Relaxed structures: P63/mmc V2AlC(0001) on Pnma LaYO3(110)

8 cells of V2AlC(0001) on 1 of LaYO3(110), with [11-20] along [001]; the film is strained by +4.6% and +1.9% in the plane and −2.1% along its normal. The learned potential PET-MAD placed the film on the substrate, for up to three pairs of terminations. DFT then relaxed up to 6 Å on each side of the interface, with the rest of the substrate held and the rest of the film rigid, and the same atoms of each slab alone.

The interface (16 Al, 16 C, 16 La, 48 O, 32 V and 16 Y atoms), relaxed in r2SCAN+rVV10:
144
Lattice="5.8676 0 0 0 10.437 0 0 0 46.08" pbc="T T F"
La 0.001 0.406 7.008
O 0.98 8.805 7.33
O 3.73 0.076 7.414
O 5.114 2.582 7.693
Y 3.115 2.029 8.386
Y 0.057 7.206 8.423
O 1.216 0.8 8.935
La 2.731 9.196 9.166
O 2.197 3.803 9.274
O 4.95 5.612 9.585
O 1.75 7.033 9.647
La 0.004 3.44 9.739
O 5.052 8.65 9.755
O 4.035 1.315 10.172
Y 2.986 5.399 10.637
Y 5.862 0.146 10.802
O 1.8 9.455 11.358
O 0.74 2.078 11.71
La 0.102 7.219 11.764
O 4.045 3.841 11.931
O 1.202 5.166 12.067
La 3.013 1.761 12.254
O 3.699 6.891 12.275
O 4.741 10.002 12.592
Y 0 3.62 13.208
Y 2.934 8.839 13.208
O 1.126 7.676 13.825
O 2.17 0.339 14.148
La 2.841 5.522 14.198
O 4.741 2.061 14.379
O 1.808 3.412 14.508
O 5.104 5.134 14.739
La 5.774 10.388 14.689
O 4.06 8.234 15.062
Y 2.934 1.853 15.678
Y 0 7.071 15.678
O 1.808 5.908 16.295
O 0.764 9.008 16.617
La 0.093 3.754 16.667
O 4.06 0.294 16.849
O 1.126 1.644 16.978
O 3.697 3.366 17.209
La 3.027 8.621 17.159
O 4.741 6.466 17.531
Y 0 0.085 18.148
Y 2.934 5.303 18.148
O 1.126 4.141 18.765
La 2.841 1.986 19.137
O 2.17 7.24 19.087
O 4.741 8.963 19.319
O 1.808 10.313 19.448
La 5.774 6.853 19.629
O 5.104 1.599 19.679
O 4.06 4.698 20.001
Y 0 3.536 20.618
Y 2.934 8.754 20.618
O 1.705 2.26 21.271
O 0.78 5.47 21.578
La 0.112 0.151 21.729
O 4.135 7.252 21.802
O 1.177 8.572 21.953
O 3.69 10.293 22.066
La 3.074 5.178 22.157
O 4.7 3.068 22.453
Y 3.019 1.786 22.914
Y 0.064 6.946 23.199
La 2.942 8.838 23.981
O 1.522 0.48 24.077
O 2.085 6.678 24.077
O 4.666 5.396 24.184
O 2.226 3.56 24.298
O 5.182 8.734 24.254
O 4.499 1.218 24.604
La 5.682 3.368 24.66
Y 2.973 5.346 25.617
Y 5.833 10.223 25.656
La 2.712 1.734 26.025
O 4.16 3.653 26.578
O 1.76 9.72 27.023
O 0.351 1.718 27.059
V 0.332 3.401 28.29
V 3.188 8.828 28.257
V 4.798 0.951 28.442
V 3.287 3.574 28.389
V 1.783 6.143 28.406
V 4.737 6.24 28.382
V 0.387 8.774 28.379
V 1.727 0.858 28.475
C 0.308 5.252 29.346
C 3.286 0.042 29.442
C 1.812 2.669 29.425
C 4.73 2.667 29.445
C 3.267 5.3 29.393
C 1.814 7.893 29.401
C 4.721 7.906 29.377
C 0.303 0.015 29.503
V 0.34 1.814 30.542
V 3.252 1.789 30.503
V 1.762 4.415 30.471
V 4.738 4.42 30.458
V 0.339 7.017 30.489
V 3.26 7.039 30.48
V 1.817 9.588 30.53
V 4.708 9.584 30.497
Al 1.794 0.904 32.634
Al 4.728 0.904 32.634
Al 0.327 3.513 32.634
Al 3.261 3.513 32.634
Al 1.794 6.123 32.634
Al 4.728 6.123 32.634
Al 0.327 8.732 32.634
Al 3.261 8.732 32.634
V 0.329 1.785 34.762
V 3.263 1.785 34.762
V 1.796 4.394 34.762
V 4.73 4.394 34.762
V 0.329 7.004 34.762
V 3.263 7.004 34.762
V 1.796 9.613 34.762
V 4.73 9.613 34.762
C 0.33 0.045 35.85
C 3.264 0.045 35.85
C 1.797 2.654 35.85
C 4.73 2.654 35.85
C 0.33 5.264 35.85
C 3.264 5.264 35.85
C 1.797 7.873 35.85
C 4.73 7.873 35.85
V 1.797 0.918 36.934
V 4.731 0.918 36.934
V 0.33 3.527 36.934
V 3.264 3.527 36.934
V 1.797 6.136 36.934
V 4.731 6.136 36.934
V 0.33 8.745 36.934
V 3.264 8.745 36.934
Al 0.335 1.788 39.107
Al 3.269 1.788 39.107
Al 1.802 4.397 39.107
Al 4.736 4.397 39.107
Al 0.335 7.006 39.107
Al 3.269 7.006 39.107
Al 1.802 9.616 39.107
Al 4.736 9.616 39.107

The strained slab of P63/mmc V2AlC(0001) alone (16 Al, 16 C and 32 V atoms), relaxed in r2SCAN+rVV10:
64
Lattice="5.8676 0 0 0 10.437 0 0 0 24" pbc="T T F"
V 1.787 0.834 6.646
V 4.721 0.834 6.646
V 0.32 3.443 6.646
V 3.254 3.443 6.646
V 1.787 6.052 6.646
V 4.721 6.052 6.646
V 0.32 8.662 6.646
V 3.254 8.662 6.646
C 1.787 2.565 7.633
C 4.721 2.565 7.633
C 0.321 5.175 7.633
C 3.254 5.175 7.633
C 1.787 7.784 7.633
C 4.721 7.784 7.633
C 0.321 10.393 7.633
C 3.254 10.393 7.633
V 0.321 1.693 8.744
V 3.255 1.693 8.744
V 1.788 4.302 8.744
V 4.722 4.302 8.744
V 0.321 6.912 8.744
V 3.255 6.912 8.744
V 1.788 9.521 8.744
V 4.722 9.521 8.744
Al 1.788 0.809 10.88
Al 4.721 0.809 10.88
Al 0.321 3.418 10.88
Al 3.255 3.418 10.88
Al 1.788 6.027 10.88
Al 4.721 6.027 10.88
Al 0.321 8.636 10.88
Al 3.255 8.636 10.88
V 0.323 1.689 13.007
V 3.257 1.689 13.007
V 1.79 4.299 13.007
V 4.724 4.299 13.007
V 0.323 6.908 13.007
V 3.257 6.908 13.007
V 1.79 9.517 13.007
V 4.724 9.517 13.007
C 1.791 2.559 14.096
C 4.724 2.559 14.096
C 0.324 5.168 14.096
C 3.257 5.168 14.096
C 1.791 7.777 14.096
C 4.724 7.777 14.096
C 0.324 10.386 14.096
C 3.257 10.386 14.096
V 1.791 0.822 15.18
V 4.725 0.822 15.18
V 0.324 3.431 15.18
V 3.258 3.431 15.18
V 1.791 6.04 15.18
V 4.725 6.04 15.18
V 0.324 8.65 15.18
V 3.258 8.65 15.18
Al 0.329 1.692 17.353
Al 3.263 1.692 17.353
Al 1.796 4.301 17.353
Al 4.729 4.301 17.353
Al 0.329 6.911 17.353
Al 3.263 6.911 17.353
Al 1.796 9.52 17.353
Al 4.729 9.52 17.353

The interface (16 Al, 16 C, 16 La, 48 O, 32 V and 16 Y atoms), relaxed in r2SCAN+rVV10:
144
Lattice="5.8676 0 0 0 10.437 0 0 0 46.08" pbc="T T F"
La 0.001 0.406 7.009
O 0.98 8.805 7.332
O 3.73 0.076 7.416
O 5.114 2.582 7.695
Y 3.115 2.029 8.387
Y 0.057 7.206 8.425
O 1.216 0.8 8.937
La 2.731 9.196 9.168
O 2.197 3.803 9.276
O 4.95 5.612 9.587
O 1.75 7.033 9.649
La 0.004 3.44 9.741
O 5.052 8.65 9.757
O 4.035 1.315 10.174
Y 2.986 5.399 10.639
Y 5.862 0.146 10.804
O 1.8 9.455 11.36
O 0.74 2.078 11.712
La 0.102 7.219 11.766
O 4.045 3.841 11.933
O 1.202 5.166 12.068
La 3.013 1.761 12.255
O 3.699 6.891 12.277
O 4.741 10.002 12.593
Y 0 3.62 13.21
Y 2.934 8.839 13.21
O 1.126 7.676 13.827
O 2.17 0.339 14.149
La 2.841 5.522 14.199
O 4.741 2.061 14.381
O 1.808 3.412 14.51
O 5.104 5.134 14.741
La 5.774 10.388 14.691
O 4.06 8.234 15.063
Y 2.934 1.853 15.68
Y 0 7.071 15.68
O 1.808 5.908 16.297
O 0.764 9.008 16.619
La 0.093 3.754 16.669
O 4.06 0.294 16.85
O 1.126 1.644 16.979
O 3.697 3.366 17.211
La 3.027 8.621 17.161
O 4.741 6.466 17.533
Y 0 0.085 18.15
Y 2.934 5.303 18.15
O 1.126 4.141 18.767
La 2.841 1.986 19.139
O 2.17 7.24 19.089
O 4.741 8.963 19.32
O 1.808 10.313 19.449
La 5.774 6.853 19.63
O 5.104 1.599 19.681
O 4.06 4.698 20.003
Y 0 3.536 20.62
Y 2.934 8.754 20.62
O 1.743 2.316 21.243
O 0.805 5.455 21.593
La 0.104 0.192 21.677
O 4.181 7.212 21.726
O 1.177 8.596 21.987
La 3.089 5.191 22.135
O 3.684 10.296 22.076
O 4.755 2.961 22.461
Y 2.991 1.777 22.918
Y 0.067 6.964 23.188
O 1.307 0.632 23.92
O 4.712 5.361 24.137
O 2.086 6.719 24.143
La 2.869 8.955 24.082
O 2.301 3.569 24.373
O 5.08 8.605 24.391
La 5.733 3.284 24.614
O 4.28 1.097 24.676
Y 3.076 5.396 25.588
Y 5.852 10.218 25.598
La 2.726 1.893 26.165
O 2.023 9.663 26.412
O 0.459 1.714 26.629
O 4.385 3.789 26.557
Al 1.94 9.303 28.197
Al 4.633 4.112 28.313
Al 0.396 1.577 28.417
Al 1.748 4.302 28.39
Al 0.366 6.699 28.435
Al 3.395 6.73 28.436
Al 4.892 9.256 28.515
Al 3.597 1.194 28.783
V 1.922 2.382 30.481
V 4.864 2.399 30.54
V 0.389 4.991 30.524
V 3.337 5.001 30.53
V 1.892 7.592 30.523
V 0.437 10.203 30.535
V 4.821 7.583 30.589
V 3.367 10.107 30.64
C 1.903 0.645 31.614
C 4.843 0.629 31.639
C 3.363 3.247 31.6
C 0.451 3.25 31.607
C 4.812 5.848 31.635
C 1.875 5.852 31.615
C 0.431 8.464 31.629
C 3.353 8.412 31.683
V 0.442 1.516 32.704
V 3.367 1.515 32.704
V 1.897 4.114 32.699
V 4.823 4.116 32.706
V 0.426 6.711 32.716
V 3.348 6.705 32.728
V 1.88 9.323 32.727
V 4.843 9.326 32.74
Al 1.895 2.393 34.829
Al 4.829 2.393 34.829
Al 0.428 5.002 34.829
Al 3.362 5.002 34.829
Al 1.895 7.612 34.829
Al 4.829 7.612 34.829
Al 0.428 10.221 34.829
Al 3.362 10.221 34.829
V 0.428 1.509 36.971
V 3.362 1.509 36.971
V 1.895 4.118 36.971
V 4.829 4.118 36.971
V 0.428 6.728 36.971
V 3.362 6.728 36.971
V 1.895 9.337 36.971
V 4.829 9.337 36.971
C 1.893 0.639 38.059
C 4.827 0.639 38.059
C 0.426 3.248 38.059
C 3.36 3.248 38.059
C 1.893 5.857 38.059
C 4.827 5.857 38.059
C 0.426 8.467 38.059
C 3.36 8.467 38.059
V 1.891 2.376 39.062
V 4.825 2.376 39.062
V 0.425 4.986 39.062
V 3.358 4.986 39.062
V 1.891 7.595 39.062
V 4.825 7.595 39.062
V 0.425 10.204 39.062
V 3.358 10.204 39.062

The strained slab of P63/mmc V2AlC(0001) alone (16 Al, 16 C and 32 V atoms), relaxed in r2SCAN+rVV10:
64
Lattice="5.8676 0 0 0 10.437 0 0 0 24" pbc="T T F"
Al 0.443 1.467 6.733
Al 3.376 1.467 6.733
Al 1.909 4.077 6.733
Al 4.843 4.077 6.733
Al 0.442 6.686 6.733
Al 3.376 6.686 6.733
Al 1.909 9.295 6.733
Al 4.843 9.295 6.734
V 1.909 2.344 8.837
V 4.843 2.344 8.837
V 0.442 4.954 8.837
V 3.376 4.954 8.837
V 1.909 7.563 8.837
V 4.843 7.563 8.837
V 0.442 10.172 8.837
V 3.376 10.172 8.837
C 1.909 0.611 9.925
C 4.843 0.611 9.925
C 0.442 3.22 9.925
C 3.376 3.22 9.925
C 1.909 5.829 9.925
C 4.843 5.829 9.925
C 0.442 8.438 9.925
C 3.376 8.438 9.925
V 0.442 1.483 11.01
V 3.376 1.483 11.01
V 1.909 4.093 11.01
V 4.843 4.093 11.01
V 0.442 6.702 11.01
V 3.376 6.702 11.01
V 1.909 9.311 11.01
V 4.843 9.311 11.01
Al 1.908 2.371 13.119
Al 4.842 2.371 13.119
Al 0.442 4.98 13.119
Al 3.375 4.98 13.119
Al 1.908 7.589 13.119
Al 4.842 7.589 13.119
Al 0.442 10.199 13.119
Al 3.375 10.199 13.119
V 0.442 1.487 15.26
V 3.375 1.487 15.26
V 1.909 4.096 15.26
V 4.842 4.096 15.26
V 0.442 6.705 15.26
V 3.375 6.705 15.26
V 1.909 9.315 15.26
V 4.842 9.315 15.26
C 1.906 0.617 16.348
C 4.84 0.617 16.348
C 0.439 3.226 16.348
C 3.373 3.226 16.348
C 1.906 5.835 16.348
C 4.84 5.835 16.348
C 0.439 8.444 16.348
C 3.373 8.444 16.348
V 1.905 2.354 17.352
V 4.839 2.354 17.352
V 0.438 4.963 17.352
V 3.372 4.963 17.352
V 1.905 7.572 17.352
V 4.839 7.572 17.352
V 0.438 10.182 17.352
V 3.372 10.182 17.352
